Relaxed surfaces of BeSiN2 (Pna21)

Miller indices refer to the conventional cell with roughly a = 5.0 Å, b = 5.7 Å, c = 4.7 Å. A slab's termination, or an adsorbate's site, needn't be the most stable one. Unless it was free, the lattice is the bulk crystal's, which may come from another functional.

A (120) slab (32 Be, 64 N and 32 Si atoms), relaxed in r2SCAN with the first 48 atoms held:
128
Lattice="4.6729 0 0 0 11.4802 0 0 0 31.9999" pbc="T T F"
N 4.091 0.008 12.71
Si 2.342 2.86 12.681
N 4.091 2.894 12.682
Be 2.343 5.74 12.685
N 4.117 5.741 12.667
Be 2.343 8.608 12.687
N 4.117 8.593 12.697
Si 2.342 11.47 12.681
Si 0.005 0.005 14.347
Be 0.007 2.867 14.341
N 1.78 2.882 14.331
Be 0.007 5.735 14.343
Si 0.005 8.615 14.347
N 1.755 8.581 14.346
N 1.755 11.467 14.318
N 1.78 5.734 14.361
Be 2.343 1.433 15.173
N 4.117 1.417 15.183
Si 2.342 4.295 15.167
N 4.091 4.312 15.196
Si 2.342 7.164 15.167
N 4.091 7.199 15.168
Be 2.343 10.044 15.171
N 4.117 10.045 15.153
Si 0.005 1.439 16.833
N 1.755 1.405 16.832
Si 0.005 4.309 16.833
N 1.755 4.291 16.804
Be 0.007 7.171 16.827
N 1.78 7.186 16.817
Be 0.007 10.04 16.829
N 1.78 10.039 16.847
N 4.117 2.869 17.638
N 4.091 0.023 17.654
Be 2.343 2.868 17.657
Be 2.343 5.737 17.659
N 4.117 5.722 17.669
Si 2.342 8.599 17.653
N 4.091 8.617 17.682
Si 2.342 11.469 17.653
N 1.78 0.011 19.303
Be 0.007 2.864 19.315
N 1.78 2.863 19.333
Si 0.005 5.744 19.319
N 1.755 5.709 19.318
Si 0.005 8.613 19.319
N 1.755 8.596 19.29
Be 0.007 11.475 19.312
N 1.779 10.049 6.846
N 1.722 1.441 6.901
N 1.745 7.148 6.914
N 1.715 4.291 6.96
Be 0.173 1.454 7.117
Si 0.188 10.09 7.093
Be 0.129 4.277 7.154
Si 0.133 7.183 7.157
Be 2.349 0.043 7.444
N 4.058 8.632 7.523
Be 2.341 8.652 7.499
Si 2.308 2.812 7.625
N 4.066 5.746 7.622
N 4.104 0.006 7.692
N 4.084 2.885 7.724
Si 2.311 5.695 7.65
Si 0.01 0.025 9.391
Si 0.024 2.873 9.381
N 1.766 2.873 9.357
Be 0.043 5.721 9.441
N 1.795 5.762 9.35
N 1.762 8.609 9.401
N 1.732 11.462 9.426
Be 0.047 8.632 9.509
Be 2.324 1.445 10.18
N 4.103 1.445 10.18
Be 2.339 4.287 10.185
N 4.125 4.298 10.208
Si 2.337 7.173 10.185
N 4.099 7.188 10.215
Si 2.32 10.051 10.187
N 4.079 10.068 10.181
N 1.759 7.159 11.83
Be 0.01 1.432 11.858
N 1.777 1.432 11.887
Si 0.011 4.307 11.865
N 1.757 4.281 11.866
Si 0.012 7.178 11.874
Be 0.012 10.05 11.866
N 1.784 10.049 11.856
Si 2.349 1.426 20.126
Si 2.347 4.296 20.135
N 4.094 4.322 20.134
Be 2.347 7.171 20.142
N 4.114 7.172 20.113
Be 2.348 10.034 20.134
N 4.12 10.035 20.144
N 4.096 1.444 20.17
Si 0.001 1.43 21.815
N 1.763 1.416 21.785
Be 0.003 4.316 21.815
N 1.788 4.305 21.792
N 1.766 7.158 21.82
Be 4.661 7.159 21.82
N 1.742 10.016 21.819
Si 4.656 10.032 21.813
Be 2.383 11.452 22.491
N 4.131 2.842 22.65
Be 2.38 2.882 22.559
Si 2.361 5.731 22.619
N 4.103 5.73 22.642
Si 2.347 8.578 22.609
N 4.068 8.621 22.573
N 4.098 11.475 22.599
Si 4.648 2.908 24.35
N 1.748 5.718 24.276
N 1.767 8.597 24.308
N 1.73 2.858 24.378
Si 4.645 5.791 24.375
Be 0.005 11.432 24.501
N 1.722 11.452 24.477
Be 0.012 8.56 24.556
Si 2.469 1.421 24.843
Be 2.465 4.327 24.845
Be 2.51 7.149 24.883
Si 2.525 9.994 24.907
N 4.052 4.312 25.04
N 4.082 1.455 25.086
N 4.059 7.163 25.099
N 4.115 10.035 25.153

A (100) slab (20 Be, 40 N and 20 Si atoms), relaxed in r2SCAN with the first 32 atoms held:
80
Lattice="4.6729 0 0 0 5.7414 0 0 0 36.934" pbc="T T F"
N 4.117 2.135 14.318
Be 2.343 2.152 14.326
Si 2.342 5.023 14.316
N 4.091 5.04 14.346
N 1.755 0.701 15.132
Si 0.005 0.718 15.162
Be 0.007 3.59 15.152
N 1.78 3.606 15.16
Be 2.343 0.719 16.812
N 4.117 0.735 16.803
Si 2.342 3.589 16.801
N 4.091 3.572 16.831
Si 0.005 2.153 17.647
N 1.755 2.17 17.617
Be 0.007 5.022 17.637
N 1.78 5.006 17.645
N 4.117 2.135 19.289
Be 2.343 2.152 19.297
Si 2.342 5.023 19.287
N 4.091 5.04 19.317
Si 0.005 0.718 20.133
N 1.755 0.701 20.103
Be 0.007 3.59 20.122
N 1.78 3.606 20.131
Be 2.343 0.719 21.782
N 4.117 0.735 21.774
Si 2.342 3.589 21.772
N 4.091 3.572 21.802
Si 0.005 2.153 22.618
N 1.755 2.17 22.588
Be 0.007 5.022 22.608
N 1.78 5.006 22.616
N 4.044 0.68 6.9
N 4.071 3.567 6.923
Be 2.496 0.698 7.111
Si 2.451 3.577 7.126
N 1.717 2.135 7.578
Si 4.628 2.067 7.591
Be 4.651 5.058 7.555
N 1.748 5.008 7.694
N 4.125 2.144 9.33
Be 2.377 2.144 9.417
Si 2.348 5.027 9.382
N 4.077 5.027 9.412
N 1.746 0.71 10.153
Si 4.66 0.725 10.173
N 1.778 3.597 10.186
Be 4.668 3.579 10.16
N 4.116 0.739 11.83
Si 2.345 3.587 11.836
Be 2.347 0.72 11.851
N 4.09 3.57 11.866
N 1.754 2.168 12.646
Si 0.003 2.152 12.676
Be 0.003 5.024 12.659
N 1.779 5.007 12.671
N 4.116 2.136 24.263
Be 2.34 2.153 24.275
Si 2.34 5.023 24.258
N 4.09 5.039 24.287
Si 0.009 0.716 25.098
N 1.754 0.699 25.068
Be 0.011 3.591 25.083
N 1.78 3.61 25.104
N 4.114 0.726 26.748
Be 2.332 0.708 26.774
Si 2.324 3.596 26.761
N 4.083 3.581 26.781
N 1.741 2.156 27.522
Be 0.04 5.015 27.517
Si 0.012 2.157 27.552
N 1.788 5.014 27.604
N 4.085 2.137 29.24
Si 2.291 4.937 29.343
Be 2.314 2.187 29.379
N 4.053 5.006 29.356
Si 0.114 0.706 29.808
Be 0.16 3.568 29.823
N 1.735 0.696 30.011
N 1.707 3.551 30.034
